Relaxed crystal structures

YAlH6 (R-3m), relaxed in HSE06:
{"group": "R-3m", "cell": {"a": 6.237, "c": 5.976}, "sites": [["Y", "3a", 0, 0, 0], ["Al", "3b", 0, 0, 0.5], ["H", "18h", 0.1218, 0.8782, 0.6828]]}

AlH3 (R-3c), relaxed in HSE06:
{"group": "R-3c", "cell": {"a": 4.425, "c": 11.748}, "sites": [["Al", "6b", 0, 0, 0], ["H", "18e", 0.6313, 0, 0.25]]}

BaAlH3 (P21/m), relaxed in r2SCAN:
{"group": "P2_1/m", "cell": {"a": 4.727, "b": 4.613, "c": 7.677, "beta": 106.71}, "sites": [["Ba", "2e", 0.817, 0.25, 0.1804], ["Al", "2e", 0.4163, 0.75, 0.42], ["H", "2e", 0.2356, 0.25, 0.0105], ["H", "2e", 0.0498, 0.75, 0.3808], ["H", "2e", 0.4539, 0.75, 0.2124]]}

SrAlH3 (P21/m), relaxed in HSE06:
{"group": "P2_1/m", "cell": {"a": 4.49, "b": 4.388, "c": 7.51, "beta": 105.16}, "sites": [["Sr", "2e", 0.8035, 0.25, 0.1661], ["Al", "2e", 0.4131, 0.75, 0.4121], ["H", "2e", 0.2354, 0.25, 0.018], ["H", "2e", 0.0289, 0.75, 0.3487], ["H", "2e", 0.4893, 0.75, 0.2087]]}

RbAlH2 (Cmcm), relaxed in HSE06:
{"group": "Cmcm", "cell": {"a": 5.728, "b": 12.618, "c": 4.768}, "sites": [["Rb", "4c", 0, 0.1515, 0.25], ["Al", "4c", 0, 0.4502, 0.25], ["H", "8g", 0.2216, 0.3634, 0.25]]}

KAlH2 (Cmcm), relaxed in HSE06:
{"group": "Cmcm", "cell": {"a": 5.465, "b": 12.272, "c": 4.672}, "sites": [["K", "4c", 0, 0.1542, 0.25], ["Al", "4c", 0, 0.4476, 0.25], ["H", "8g", 0.2313, 0.3582, 0.25]]}

CsAlH2 (Cmcm), relaxed in HSE06:
{"group": "Cmcm", "cell": {"a": 6.07, "b": 13, "c": 4.87}, "sites": [["Cs", "4c", 0, 0.149, 0.25], ["Al", "4c", 0, 0.4528, 0.25], ["H", "8g", 0.2093, 0.3687, 0.25]]}

BaAlH2 (R-3m), relaxed in r2SCAN:
{"group": "R-3m", "cell": {"a": 4.613, "c": 25.754}, "sites": [["Ba", "6c", 0, 0, 0.4029], ["Al", "6c", 0, 0, 0.1594], ["H", "6c", 0, 0, 0.0937], ["H", "6c", 0, 0, 0.298]]}

Cs3Al2H5 (Cmmm), relaxed in HSE06:
{"group": "Cmmm", "cell": {"a": 4.735, "b": 18.049, "c": 6.218}, "sites": [["Cs", "2a", 0, 0, 0], ["Cs", "4j", 0, 0.3627, 0.5], ["Al", "4i", 0, 0.2154, 0], ["H", "2d", 0, 0, 0.5], ["H", "8n", 0, 0.1547, 0.203]]}

Cs3Al2H5 (Amm2), relaxed in HSE06:
{"group": "Amm2", "cell": {"a": 6.005, "b": 18.549, "c": 4.886}, "sites": [["Cs", "2a", 0, 0, 0], ["Cs", "4e", 0.5, 0.1524, 0.4208], ["Al", "4d", 0, 0.2163, 0.9185], ["H", "2b", 0.5, 0, 0.2851], ["H", "8f", 0.2098, 0.1572, 0.9191]]}

Cs2AlH3 (Cmcm), relaxed in r2SCAN:
{"group": "Cmcm", "cell": {"a": 6.382, "b": 20.966, "c": 4.771}, "sites": [["Cs", "4c", 0, 0.0787, 0.25], ["Cs", "4c", 0, 0.6959, 0.25], ["Al", "4c", 0, 0.4696, 0.25], ["H", "4c", 0, 0.2147, 0.25], ["H", "8g", 0.201, 0.4183, 0.25]]}
